Relaxed surfaces of AlGaSe3 (C2/m)

Miller indices refer to the conventional cell with roughly a = 19.7 Å, b = 3.8 Å, c = 6.3 Å, beta = 90.5°. A slab's termination, or an adsorbate's site, needn't be the most stable one. Unless it was free, the lattice is the bulk crystal's, which may come from another functional.

A (100) slab (8 Al, 8 Ga and 24 Se atoms), relaxed in r2SCAN+rVV10:
40
Lattice="3.7103 0 0 0 12.6471 0 0 0 32.86" pbc="T T F"
Se 3.71 1.675 6.832
Se 0 7.244 6.93
Se 0 11.226 7.799
Al 1.855 0.26 7.878
Al 1.855 6.339 8.414
Ga 0 8.982 8.635
Ga 3.71 2.618 9.058
Se 0 4.954 9.482
Se 1.855 8.264 10.033
Se 1.855 1.417 10.085
Se 1.856 4.683 12.737
Se 1.857 11.03 12.686
Se 0.002 7.624 13.531
Se 0.001 1.306 13.57
Ga 0.001 3.631 13.835
Ga 0.002 9.955 13.779
Al 1.857 0.024 14.666
Al 1.857 6.371 14.678
Se 0.001 11.318 15.849
Se 0.002 5.018 15.878
Se 1.857 1.511 16.986
Se 1.856 7.808 16.954
Al 0.001 0.157 18.167
Al 0.001 6.456 18.155
Ga 1.856 9.197 18.995
Ga 1.857 2.872 19.056
Se 1.856 5.204 19.303
Se 1.857 11.522 19.264
Se 0.001 1.796 20.148
Se 0.001 8.146 20.095
Se 0.001 11.405 22.747
Se 0.001 4.56 22.8
Se 1.856 7.869 23.348
Ga 1.856 10.204 23.775
Ga 1.856 3.841 24.198
Al 0.001 6.485 24.418
Se 1.856 1.597 25.032
Al 0.001 12.562 24.954
Se 1.856 5.58 25.903
Se 1.856 11.147 26

A (100) slab (4 Al, 4 Ga and 12 Se atoms), relaxed in r2SCAN+rVV10:
20
Lattice="3.7103 0 0 0 6.3236 0 0 0 31.3729" pbc="T T F"
Se 0 4.668 6.975
Se 1.855 1.282 7.806
Ga 1.855 3.609 8.074
Al 0 0.015 8.93
Se 1.855 4.988 10.124
Se 0 1.469 11.234
Al 1.855 0.113 12.421
Ga 0 2.841 13.293
Se 0 5.17 13.543
Se 1.855 1.776 14.387
Se 1.855 4.717 16.986
Se 0 1.322 17.83
Ga 0 3.652 18.08
Al 1.855 0.056 18.952
Se 0 5.023 20.139
Se 1.855 1.505 21.249
Al 0 0.154 22.442
Ga 1.855 2.884 23.299
Se 1.855 5.21 23.567
Se 0 1.825 24.398
